Relaxed surfaces of Hf2SnN (P63/mmc)

Miller indices refer to the conventional cell with roughly a = 3.3 Å, c = 14.4 Å. A slab's termination, or an adsorbate's site, needn't be the most stable one. Unless it was free, the lattice is the bulk crystal's, which may come from another functional.

A (20-23) slab (32 Hf, 16 N and 16 Sn atoms), relaxed in r2SCAN with the first 25 atoms held:
64
Lattice="3.2522 0 0 1.6261 30.2121 0 0 0 26.0416" pbc="T T F"
N 1.626 28.637 10.993
Hf 3.252 27.175 11.545
Hf 3.252 7.112 11.567
Sn 1.626 17.143 11.556
N 3.252 20.887 11.669
Hf 1.626 4.45 11.77
Hf 3.252 14.599 11.793
Sn 1.626 24.631 11.781
N 1.626 13.137 12.345
Sn 1.626 1.643 12.908
Hf 3.252 11.675 12.897
Hf 1.626 21.824 12.92
N 3.252 5.387 13.021
Sn 1.626 9.131 13.133
Hf 3.252 19.162 13.122
Hf 1.626 29.311 13.145
N 3.252 27.849 13.697
Hf 1.626 26.387 14.249
Hf 1.626 6.324 14.272
Sn 3.252 16.355 14.26
N 1.626 20.099 14.373
Hf 3.252 3.662 14.474
Hf 1.626 13.811 14.497
Sn 3.252 23.843 14.486
N 3.252 12.349 15.049
Sn 1.626 3.158 7.362
Hf 3.252 0.632 7.94
N 3.252 7.009 7.936
N 3.252 29.388 8.259
Hf 1.626 7.828 8.837
Sn 3.252 17.901 8.753
Sn 3.252 25.444 8.819
Hf 1.626 28.007 8.891
Hf 3.252 5.243 8.964
Hf 1.626 15.364 9.266
N 1.626 21.69 9.29
N 3.252 13.91 9.56
Hf 3.252 22.61 10.049
Sn 3.252 2.468 10.168
Sn 3.252 10.029 10.158
Hf 1.626 12.547 10.221
N 1.626 6.16 10.258
Hf 1.626 19.955 10.379
Hf 3.252 30.108 10.493
Hf 1.626 10.863 15.551
Hf 3.252 21.092 15.612
N 1.626 4.676 15.671
Hf 1.626 18.353 15.802
Hf 3.252 28.423 15.826
Sn 3.252 8.272 15.892
Sn 3.252 0.733 15.98
N 1.626 27.05 16.496
Hf 3.252 25.602 16.76
Hf 1.626 3.003 17.039
N 3.252 19.433 16.98
Hf 3.252 5.523 17.053
Hf 3.252 12.94 17.158
Sn 1.626 15.436 17.352
Sn 1.626 23.049 17.578
N 1.626 11.57 17.798
Hf 3.252 10.13 18.107
Hf 1.626 20.224 18.293
Hf 3.252 17.737 18.36
Sn 1.626 7.596 18.664
